Relaxed surfaces of MgAl2Cu (Cmcm)

Miller indices refer to the conventional cell with roughly a = 4.0 Å, b = 9.2 Å, c = 7.1 Å. A slab's termination, or an adsorbate's site, needn't be the most stable one. Unless it was free, the lattice is the bulk crystal's, which may come from another functional.

A (010) slab (12 Al, 6 Cu and 6 Mg atoms), relaxed in r2SCAN:
24
Lattice="3.9885 0 0 0 7.0521 0 0 0 26.9524" pbc="T T F"
Mg 0 5.289 7.276
Al 1.994 0.423 7.976
Al 1.994 3.103 7.976
Cu 0 1.763 8.567
Cu 1.994 5.289 9.11
Al 0 3.906 9.842
Al 0 6.672 9.842
Mg 1.994 1.763 10.597
Mg 1.994 5.289 11.768
Al 0 0.386 12.521
Al 0 3.14 12.521
Cu 1.994 1.763 13.195
Cu 0 5.289 13.757
Al 1.994 3.912 14.431
Al 1.994 6.666 14.431
Mg 0 1.763 15.184
Mg 0 5.289 16.355
Al 1.994 0.38 17.11
Al 1.994 3.146 17.11
Cu 0 1.763 17.842
Cu 1.994 5.289 18.385
Al 0 3.949 18.977
Al 0 6.629 18.977
Mg 1.994 1.763 19.677

A (130) slab (20 Al, 10 Cu and 10 Mg atoms), relaxed in r2SCAN:
40
Lattice="7.0521 0 0 0 7.5542 0 0 0 25.7264" pbc="T T F"
Cu 5.289 6.208 7.339
Mg 5.289 3.566 7.592
Al 3.957 0.649 7.898
Al 6.621 0.649 7.898
Al 0.427 5.489 8.087
Al 3.1 5.489 8.087
Mg 1.763 2.797 8.379
Cu 1.763 0.016 8.739
Cu 5.289 1.896 9.645
Mg 5.289 6.645 10.026
Al 3.922 3.911 10.292
Al 6.656 3.911 10.292
Al 0.397 1.149 10.58
Al 3.129 1.149 10.58
Mg 1.763 5.943 10.847
Cu 1.763 3.149 11.233
Cu 5.289 5.063 12.091
Mg 5.289 2.292 12.408
Al 3.923 7.076 12.705
Al 6.655 7.076 12.705
Al 0.397 4.323 13.021
Al 3.129 4.323 13.021
Mg 1.763 1.553 13.318
Cu 1.763 6.335 13.635
Cu 5.289 0.696 14.493
Mg 5.289 5.455 14.879
Al 3.923 2.696 15.146
Al 6.655 2.696 15.146
Al 0.396 7.488 15.434
Al 3.13 7.488 15.434
Mg 1.763 4.754 15.701
Cu 1.763 1.949 16.082
Cu 5.289 3.829 16.988
Mg 5.289 1.048 17.348
Al 3.953 5.91 17.639
Al 6.626 5.91 17.639
Al 0.431 3.196 17.828
Al 3.095 3.196 17.828
Mg 1.763 0.279 18.134
Cu 1.763 5.191 18.388

A (170) slab (36 Al, 18 Cu and 18 Mg atoms), relaxed in r2SCAN:
72
Lattice="7.0521 0 0 0 14.702 0 0 0 25.689" pbc="T T F"
Mg 1.763 14.367 7.303
Al 3.963 12.215 7.386
Al 6.615 12.215 7.386
Cu 5.289 10.162 7.467
Al 0.417 9.762 8.424
Al 3.109 9.762 8.424
Cu 1.763 11.922 8.364
Mg 1.763 3.531 8.511
Cu 5.289 14.002 8.497
Al 3.961 1.403 8.58
Al 6.617 1.403 8.58
Mg 5.289 7.771 8.558
Mg 1.763 7.357 9.536
Cu 1.763 1.049 9.622
Al 0.373 13.61 9.721
Al 3.154 13.61 9.721
Cu 5.289 3.137 9.755
Al 3.952 5.24 9.768
Al 6.626 5.24 9.768
Mg 5.289 11.478 9.873
Cu 1.763 4.882 10.842
Mg 1.763 11.116 10.874
Al 0.381 2.742 10.955
Al 3.145 2.742 10.955
Al 3.919 9.029 11.017
Al 6.659 9.029 11.017
Mg 5.289 0.608 11.059
Cu 5.289 6.927 11.073
Mg 1.763 0.248 12.144
Al 0.401 6.539 12.183
Al 3.125 6.539 12.183
Cu 1.763 8.646 12.155
Al 3.925 12.821 12.247
Al 6.653 12.821 12.247
Mg 5.289 4.417 12.304
Cu 5.289 10.712 12.339
Mg 1.763 4.05 13.385
Al 0.399 10.348 13.442
Al 3.127 10.348 13.442
Cu 1.763 12.458 13.35
Al 3.927 1.929 13.506
Al 6.651 1.929 13.506
Mg 5.289 8.22 13.545
Cu 5.289 14.524 13.534
Cu 1.763 1.541 14.616
Mg 1.763 7.86 14.63
Al 3.907 5.725 14.734
Al 6.671 5.725 14.734
Al 0.393 14.141 14.672
Al 3.133 14.141 14.672
Cu 5.289 3.586 14.847
Mg 5.289 12.054 14.815
Mg 1.763 11.692 15.816
Al 0.426 3.228 15.921
Al 3.1 3.228 15.921
Cu 1.763 5.331 15.934
Al 3.899 9.56 15.968
Al 6.68 9.56 15.968
Cu 5.289 7.419 16.067
Mg 5.289 1.11 16.153
Mg 1.763 0.697 17.131
Al 0.435 7.064 17.109
Al 3.091 7.064 17.109
Mg 5.289 4.937 17.178
Cu 1.763 9.168 17.192
Cu 5.289 11.248 17.325
Al 3.943 13.408 17.265
Al 6.635 13.408 17.265
Cu 1.763 13.007 18.222
Al 0.437 10.955 18.303
Al 3.089 10.955 18.303
Mg 5.289 8.803 18.386

A (112) slab (20 Al, 10 Cu and 10 Mg atoms), relaxed in r2SCAN:
40
Lattice="5.0248 0 0 -1.8589 10.1657 0 0 0 25.7787" pbc="T T F"
Al 2.959 1.013 7.334
Cu -0.3 9.198 7.298
Al -0.481 6.779 7.628
Mg -0.605 3.735 7.699
Mg 2.132 8.416 7.792
Al 2.003 5.434 7.87
Cu 1.902 3.009 8.326
Al 0.442 0.958 8.417
Al -0.463 8.735 9.7
Cu 3.124 6.679 9.767
Mg 2.873 1.205 10.269
Al 2.967 4.233 10.252
Al 0.424 2.92 10.408
Mg 0.531 5.95 10.489
Cu 0.272 0.446 10.908
Al 2.012 8.538 10.999
Al 2.997 6.132 12.241
Cu 1.565 4.055 12.315
Mg -0.542 8.723 12.72
Al 1.405 1.595 12.804
Al 3.896 0.279 12.975
Mg 3.984 3.316 13.058
Al 0.445 5.908 13.537
Cu 1.877 7.984 13.464
Al 1.43 3.502 14.78
Cu 0.004 1.428 14.871
Mg 2.911 6.09 15.29
Al 3.018 9.119 15.371
Mg 2.428 0.669 15.51
Al 0.475 7.807 15.527
Cu 0.318 5.361 16.012
Al 3.905 3.305 16.079
Al -0.166 0.916 17.362
Cu 1.54 9.03 17.453
Al 1.439 6.605 17.909
Mg 1.31 3.624 17.987
Mg -0.978 8.304 18.08
Al 3.923 5.261 18.151
Al 2.341 0.861 18.444
Cu 3.742 2.842 18.481
